Relaxed structures from a DFT study of the reaction PH3(g) → PH2* + H* (dissociative adsorption) at the two atoms of one dimer (bare Si and bare Si) on clean Si0.75Ge0.25(001)-2×1, strained to the lattice of Si (−1.0%)

They can include metastable forms and reference structures, such as a clean host or a free molecule. Learned potentials proposed many of the starting structures, and made any amorphous part.

A slab (Ge27H35PSi85), relaxed in r2SCAN+rVV10 with the first 64 atoms held:
148
Lattice="15.3748 0 0 0 15.3748 0 0 0 25" pbc="T T F"
H 1.922 0.796 6.033
H 5.766 0.796 6.033
H 9.609 0.796 6.033
H 13.453 0.758 6
H 1.922 3.047 6.033
H 5.766 3.047 6.033
H 9.609 3.047 6.033
H 13.453 3.085 6
H 1.922 4.64 6.033
H 5.766 4.64 6.033
H 9.609 4.602 6
H 13.453 4.602 6
H 1.922 6.891 6.033
H 5.766 6.891 6.033
H 9.609 6.929 6
H 13.453 6.929 6
H 1.922 8.446 6
H 5.766 8.483 6.033
H 9.609 8.483 6.033
H 13.453 8.483 6.033
H 5.766 10.735 6.033
H 9.609 10.735 6.033
H 13.453 10.735 6.033
H 1.922 10.773 6
H 1.922 12.327 6.033
H 5.766 12.327 6.033
H 9.609 12.327 6.033
H 13.453 12.327 6.033
H 1.922 14.579 6.033
H 5.766 14.579 6.033
H 9.609 14.579 6.033
H 13.453 14.579 6.033
Si 1.922 1.922 7.009
Si 5.766 1.922 7.009
Si 9.609 1.922 7.009
Ge 13.453 1.922 7.009
Si 1.922 5.766 7.009
Si 5.766 5.766 7.009
Ge 9.609 5.766 7.009
Ge 13.453 5.766 7.009
Ge 1.922 9.609 7.009
Si 5.766 9.609 7.009
Si 9.609 9.609 7.009
Si 13.453 9.609 7.009
Si 1.922 13.453 7.009
Si 5.766 13.453 7.009
Si 9.609 13.453 7.009
Si 13.453 13.453 7.009
Si 0 1.922 8.391
Ge 3.844 1.922 8.391
Si 7.687 1.922 8.391
Si 11.531 1.922 8.391
Ge 0 5.766 8.391
Si 3.844 5.766 8.391
Si 7.687 5.766 8.391
Si 11.531 5.766 8.391
Si 0 9.609 8.391
Si 3.844 9.609 8.391
Si 7.687 9.609 8.391
Si 11.531 9.609 8.391
Ge 0 13.453 8.391
Ge 3.844 13.453 8.391
Si 7.687 13.453 8.391
Si 11.531 13.453 8.391
Si 7.604 3.847 9.736
Si 11.56 3.843 9.737
Si 7.655 11.529 9.743
Si 11.531 11.53 9.738
Si 7.67 -0.001 9.758
Ge 11.581 0 9.795
Si 15.358 0.025 9.774
Si 15.321 3.817 9.774
Si 3.847 3.867 9.772
Si 0.024 7.714 9.765
Si 3.898 7.691 9.753
Ge 7.669 7.688 9.793
Ge 11.575 7.687 9.784
Si 3.844 11.509 9.766
Si 15.345 11.505 9.765
Ge 3.909 15.371 9.843
Si 1.89 3.838 11.05
Ge 9.574 3.845 11.042
Si 1.966 7.695 11.048
Si 9.591 11.527 11.03
Si 1.909 0.009 11.081
Si 9.591 0 11.076
Si 9.63 7.692 11.118
Si 1.903 11.53 11.054
Si 13.507 0.004 11.247
Si 13.423 3.809 11.202
Si 5.731 3.85 11.196
Si 5.757 7.69 11.229
Ge 13.428 11.526 11.229
Ge 5.749 11.553 11.234
Ge 13.529 7.711 11.264
Si 5.842 15.356 11.266
Si 1.912 1.928 12.398
Si 9.596 1.906 12.408
Si 1.915 5.763 12.376
Si 9.625 5.773 12.421
Si 1.926 9.612 12.395
Si 9.632 9.633 12.405
Si 9.592 13.439 12.367
Si 1.924 13.458 12.392
Si 13.405 1.916 12.628
Si 13.5 13.471 12.642
Ge 5.75 1.937 12.662
Ge 13.465 5.716 12.687
Ge 5.752 5.764 12.665
Ge 5.787 9.586 12.712
Si 13.464 9.626 12.715
Si 5.794 13.472 12.696
Si 3.703 1.828 13.941
Si 11.399 1.828 13.882
Si 0.141 5.651 13.948
Si 11.404 5.841 13.922
Si 3.703 5.872 13.938
Si 0.116 9.729 13.944
Si 0.108 13.328 13.929
Si 7.823 13.333 13.94
Ge 11.462 13.547 13.927
Si 3.749 13.594 13.91
Ge 0.043 2.02 13.953
Ge 7.793 2.055 14.032
Ge 7.812 5.669 14.026
Si 3.717 9.463 13.953
Si 11.446 9.49 13.955
Si 7.854 9.741 13.975
Si 2.84 3.85 14.685
Si 0.993 7.694 14.672
Si 8.743 7.726 14.701
Ge 2.869 11.539 14.738
Si 10.543 11.5 14.702
Si 0.976 15.345 14.69
Si 8.713 15.36 14.667
Si 10.745 3.83 14.945
Si 10.929 0.035 15.391
Si 0.626 3.867 15.447
Si 3.202 7.669 15.41
Si 10.965 7.665 15.394
Si 0.57 11.535 15.435
Si 8.326 11.55 15.44
Ge 3.257 0.005 15.529
Ge 8.348 3.854 15.698
H 13.41 3.828 16.666
P 12.002 3.803 16.852
H 11.826 2.684 17.687
H 11.796 4.877 17.738

A slab (Ge27H35PSi85), relaxed in r2SCAN+rVV10 with the first 64 atoms held:
148
Lattice="15.3748 0 0 0 15.3748 0 0 0 25" pbc="T T F"
H 1.922 0.796 6.033
H 5.766 0.796 6.033
H 9.609 0.796 6.033
H 13.453 0.758 6
H 1.922 3.047 6.033
H 5.766 3.047 6.033
H 9.609 3.047 6.033
H 13.453 3.085 6
H 1.922 4.64 6.033
H 5.766 4.64 6.033
H 9.609 4.602 6
H 13.453 4.602 6
H 1.922 6.891 6.033
H 5.766 6.891 6.033
H 9.609 6.929 6
H 13.453 6.929 6
H 1.922 8.446 6
H 5.766 8.483 6.033
H 9.609 8.483 6.033
H 13.453 8.483 6.033
H 5.766 10.735 6.033
H 9.609 10.735 6.033
H 13.453 10.735 6.033
H 1.922 10.773 6
H 1.922 12.327 6.033
H 5.766 12.327 6.033
H 9.609 12.327 6.033
H 13.453 12.327 6.033
H 1.922 14.579 6.033
H 5.766 14.579 6.033
H 9.609 14.579 6.033
H 13.453 14.579 6.033
Si 1.922 1.922 7.009
Si 5.766 1.922 7.009
Si 9.609 1.922 7.009
Ge 13.453 1.922 7.009
Si 1.922 5.766 7.009
Si 5.766 5.766 7.009
Ge 9.609 5.766 7.009
Ge 13.453 5.766 7.009
Ge 1.922 9.609 7.009
Si 5.766 9.609 7.009
Si 9.609 9.609 7.009
Si 13.453 9.609 7.009
Si 1.922 13.453 7.009
Si 5.766 13.453 7.009
Si 9.609 13.453 7.009
Si 13.453 13.453 7.009
Si 0 1.922 8.391
Ge 3.844 1.922 8.391
Si 7.687 1.922 8.391
Si 11.531 1.922 8.391
Ge 0 5.766 8.391
Si 3.844 5.766 8.391
Si 7.687 5.766 8.391
Si 11.531 5.766 8.391
Si 0 9.609 8.391
Si 3.844 9.609 8.391
Si 7.687 9.609 8.391
Si 11.531 9.609 8.391
Ge 0 13.453 8.391
Ge 3.844 13.453 8.391
Si 7.687 13.453 8.391
Si 11.531 13.453 8.391
Si 7.606 3.847 9.739
Si 11.559 3.843 9.738
Si 7.65 11.529 9.736
Si 11.533 11.53 9.735
Si 7.671 0.003 9.759
Ge 11.579 0 9.797
Si 15.357 0.025 9.775
Si 15.32 3.817 9.776
Si 3.843 3.867 9.772
Si 0.023 7.714 9.765
Si 3.899 7.692 9.753
Ge 7.671 7.681 9.796
Ge 11.573 7.687 9.786
Si 3.844 11.509 9.764
Si 15.346 11.506 9.763
Ge 3.909 15.371 9.843
Ge 9.577 3.84 11.049
Si 1.966 7.698 11.049
Si 9.587 11.522 11.014
Si 1.909 0.008 11.08
Si 9.591 -0.001 11.083
Si 1.889 3.838 11.054
Si 9.632 7.679 11.126
Si 1.903 11.532 11.051
Si 13.505 0.008 11.248
Si 13.421 3.81 11.205
Si 5.729 3.851 11.194
Si 5.757 7.694 11.229
Ge 13.431 11.529 11.225
Ge 5.748 11.553 11.229
Ge 13.528 7.712 11.264
Si 5.841 15.352 11.265
Si 1.91 1.923 12.399
Si 9.592 1.908 12.428
Si 1.914 5.768 12.376
Si 9.625 5.757 12.449
Si 1.927 9.618 12.394
Si 9.626 9.628 12.384
Si 9.584 13.43 12.353
Si 1.924 13.456 12.39
Si 13.407 1.92 12.635
Si 13.495 13.474 12.641
Ge 5.737 1.936 12.656
Ge 13.472 5.718 12.689
Ge 5.741 5.765 12.662
Ge 5.795 9.591 12.71
Si 13.46 9.63 12.709
Si 5.803 13.467 12.694
Si 3.699 1.828 13.942
Si 11.42 1.832 13.926
Si 3.699 5.87 13.938
Si 3.722 9.467 13.95
Si 11.415 9.527 13.898
Si 0.113 9.728 13.937
Si 0.107 13.337 13.922
Si 7.83 13.309 13.939
Ge 11.429 13.544 13.874
Si 3.753 13.593 13.905
Ge 0.045 2.023 13.961
Ge 7.769 2.042 14.037
Si 0.145 5.651 13.954
Ge 7.791 5.679 14.037
Si 11.441 5.861 13.977
Si 7.863 9.762 13.969
Si 2.825 3.85 14.676
Si 10.578 3.849 14.74
Si 0.994 7.695 14.67
Si 8.734 7.74 14.695
Ge 2.881 11.54 14.748
Si 0.982 15.35 14.693
Si 8.695 15.346 14.665
Si 10.662 11.515 14.922
Si 10.914 0.01 15.384
Si 3.202 7.672 15.404
Si 10.958 7.719 15.379
Si 0.567 11.538 15.424
Ge 3.27 0.002 15.528
Si 0.625 3.868 15.451
Si 8.309 11.546 15.495
Ge 8.318 3.852 15.689
H 13.203 11.539 16.783
P 11.794 11.539 16.913
H 11.565 12.65 17.745
H 11.569 10.456 17.783

A slab (Ge27H35PSi85), relaxed in r2SCAN+rVV10 with the first 64 atoms held:
148
Lattice="15.3748 0 0 0 15.3748 0 0 0 25" pbc="T T F"
H 1.922 0.796 6.033
H 5.766 0.796 6.033
H 9.609 0.796 6.033
H 13.453 0.758 6
H 1.922 3.047 6.033
H 5.766 3.047 6.033
H 9.609 3.047 6.033
H 13.453 3.085 6
H 1.922 4.64 6.033
H 5.766 4.64 6.033
H 9.609 4.602 6
H 13.453 4.602 6
H 1.922 6.891 6.033
H 5.766 6.891 6.033
H 9.609 6.929 6
H 13.453 6.929 6
H 1.922 8.446 6
H 5.766 8.483 6.033
H 9.609 8.483 6.033
H 13.453 8.483 6.033
H 5.766 10.735 6.033
H 9.609 10.735 6.033
H 13.453 10.735 6.033
H 1.922 10.773 6
H 1.922 12.327 6.033
H 5.766 12.327 6.033
H 9.609 12.327 6.033
H 13.453 12.327 6.033
H 1.922 14.579 6.033
H 5.766 14.579 6.033
H 9.609 14.579 6.033
H 13.453 14.579 6.033
Si 1.922 1.922 7.009
Si 5.766 1.922 7.009
Si 9.609 1.922 7.009
Ge 13.453 1.922 7.009
Si 1.922 5.766 7.009
Si 5.766 5.766 7.009
Ge 9.609 5.766 7.009
Ge 13.453 5.766 7.009
Ge 1.922 9.609 7.009
Si 5.766 9.609 7.009
Si 9.609 9.609 7.009
Si 13.453 9.609 7.009
Si 1.922 13.453 7.009
Si 5.766 13.453 7.009
Si 9.609 13.453 7.009
Si 13.453 13.453 7.009
Si 0 1.922 8.391
Ge 3.844 1.922 8.391
Si 7.687 1.922 8.391
Si 11.531 1.922 8.391
Ge 0 5.766 8.391
Si 3.844 5.766 8.391
Si 7.687 5.766 8.391
Si 11.531 5.766 8.391
Si 0 9.609 8.391
Si 3.844 9.609 8.391
Si 7.687 9.609 8.391
Si 11.531 9.609 8.391
Ge 0 13.453 8.391
Ge 3.844 13.453 8.391
Si 7.687 13.453 8.391
Si 11.531 13.453 8.391
Si 7.606 3.848 9.739
Si 11.562 3.842 9.738
Si 3.896 7.691 9.747
Si 7.656 11.529 9.741
Si 11.538 11.531 9.737
Si 7.673 0.001 9.759
Ge 11.583 0 9.797
Si 15.355 0.025 9.775
Si 15.319 3.817 9.778
Si 3.84 3.868 9.772
Si 0.021 7.715 9.764
Ge 7.676 7.683 9.795
Ge 11.583 7.686 9.781
Si 3.841 11.509 9.764
Si 15.345 11.505 9.768
Ge 3.906 15.372 9.841
Ge 9.58 3.838 11.046
Si 1.964 7.697 11.041
Si 9.597 11.522 11.023
Si 1.907 0.009 11.079
Si 1.887 3.84 11.058
Si 9.645 7.678 11.117
Si 1.902 11.529 11.058
Si 9.595 15.373 11.082
Si 13.42 3.814 11.21
Si 5.727 3.852 11.191
Si 5.753 7.69 11.218
Ge 13.429 11.527 11.235
Ge 5.747 11.554 11.226
Si 13.505 0.007 11.254
Ge 13.53 7.714 11.268
Si 5.839 15.356 11.259
Si 1.905 1.923 12.401
Si 9.588 1.906 12.427
Si 1.906 5.774 12.376
Si 9.627 5.756 12.432
Si 1.922 9.607 12.395
Si 9.634 9.629 12.384
Si 9.585 13.431 12.365
Si 1.919 13.46 12.392
Si 13.402 1.921 12.638
Ge 5.728 1.937 12.652
Ge 13.456 5.722 12.696
Ge 5.734 5.768 12.655
Ge 5.779 9.585 12.696
Si 13.451 9.626 12.723
Si 5.785 13.474 12.687
Si 13.493 13.473 12.651
Si 3.694 1.825 13.943
Si 11.411 1.835 13.926
Si 3.694 5.874 13.932
Si 3.719 9.458 13.947
Si 0.113 9.725 13.948
Si 7.864 9.722 13.91
Si 0.107 13.335 13.932
Si 7.808 13.333 13.93
Ge 11.447 13.549 13.931
Si 3.746 13.597 13.906
Ge 0.04 2.023 13.966
Ge 7.758 2.047 14.032
Si 0.139 5.657 13.957
Ge 7.811 5.692 13.979
Si 11.419 5.879 13.982
Si 11.424 9.477 13.957
Si 2.825 3.85 14.669
Si 10.564 3.858 14.717
Si 0.992 7.696 14.693
Ge 2.88 11.538 14.728
Si 10.522 11.494 14.68
Si 0.975 15.35 14.701
Si 8.691 15.359 14.68
Si 8.604 7.743 14.934
Si 10.906 0.028 15.408
Si 0.629 3.872 15.448
Si 3.217 7.669 15.422
Si 0.587 11.536 15.424
Si 8.3 11.526 15.401
Ge 3.263 0.003 15.535
Si 10.958 7.694 15.477
Ge 8.31 3.874 15.652
H 6.155 7.912 16.93
P 7.564 7.821 16.973
H 7.764 6.701 17.802
H 7.909 8.89 17.821
